Relaxed structures: Fm-3m CaTe(100) on Pca21 ZrO2(100)

5 cells of CaTe(100) on 4 of ZrO2(100), with [031] along [010]; the film is strained by +1.1% and +0.7% in the plane and −0.1% along its normal. The learned potential PET-MAD placed the film on the substrate, for up to three pairs of terminations. DFT then relaxed up to 6 Å on each side of the interface, with the rest of the substrate held and the rest of the film rigid, and the same atoms of each slab alone.

The strained slab of Fm-3m CaTe(100) alone (30 Ca and 30 Te atoms), relaxed in r2SCAN+rVV10:
60
Lattice="10.1283 0 0 0 10.1708 0 0 0 30.24" pbc="T T F"
Te 1.224 1.024 7.143
Te 5.274 3.058 7.143
Te 9.326 5.092 7.142
Te 3.25 7.126 7.142
Te 7.301 9.16 7.143
Ca 4.264 0.005 7.306
Ca 8.315 2.042 7.306
Ca 2.236 4.073 7.305
Ca 6.287 6.108 7.305
Ca 0.212 8.142 7.305
Ca 1.224 1.024 10.333
Ca 5.274 3.058 10.333
Ca 9.325 5.093 10.333
Ca 3.249 7.127 10.332
Ca 7.3 9.161 10.332
Te 4.261 0.007 10.385
Te 8.312 2.042 10.386
Te 2.235 4.076 10.385
Te 6.285 6.109 10.385
Te 0.209 8.144 10.384
Ca 4.257 0.009 13.531
Te 1.218 1.026 13.531
Ca 8.308 2.043 13.531
Te 5.27 3.06 13.531
Ca 2.231 4.077 13.531
Te 9.321 5.094 13.531
Ca 6.283 6.111 13.531
Te 3.244 7.128 13.531
Ca 0.206 8.145 13.531
Te 7.295 9.162 13.531
Te 4.257 0.009 16.707
Ca 1.218 1.026 16.707
Te 8.308 2.043 16.707
Ca 5.27 3.06 16.707
Te 2.231 4.077 16.707
Ca 9.321 5.094 16.707
Te 6.283 6.111 16.707
Ca 3.244 7.128 16.707
Te 0.206 8.145 16.707
Ca 7.295 9.162 16.707
Ca 4.267 0.011 19.903
Te 1.225 1.028 19.853
Ca 8.319 2.046 19.903
Te 5.276 3.062 19.853
Ca 2.242 4.08 19.903
Te 9.327 5.096 19.853
Ca 6.293 6.114 19.903
Te 3.25 7.13 19.853
Ca 0.216 8.148 19.903
Te 7.302 9.164 19.853
Ca 1.225 1.021 22.937
Ca 5.276 3.055 22.937
Ca 9.328 5.089 22.937
Ca 3.251 7.123 22.937
Ca 7.302 9.158 22.937
Te 4.262 0.002 23.098
Te 8.313 2.036 23.098
Te 2.236 4.071 23.098
Te 6.288 6.105 23.098
Te 0.211 8.139 23.098
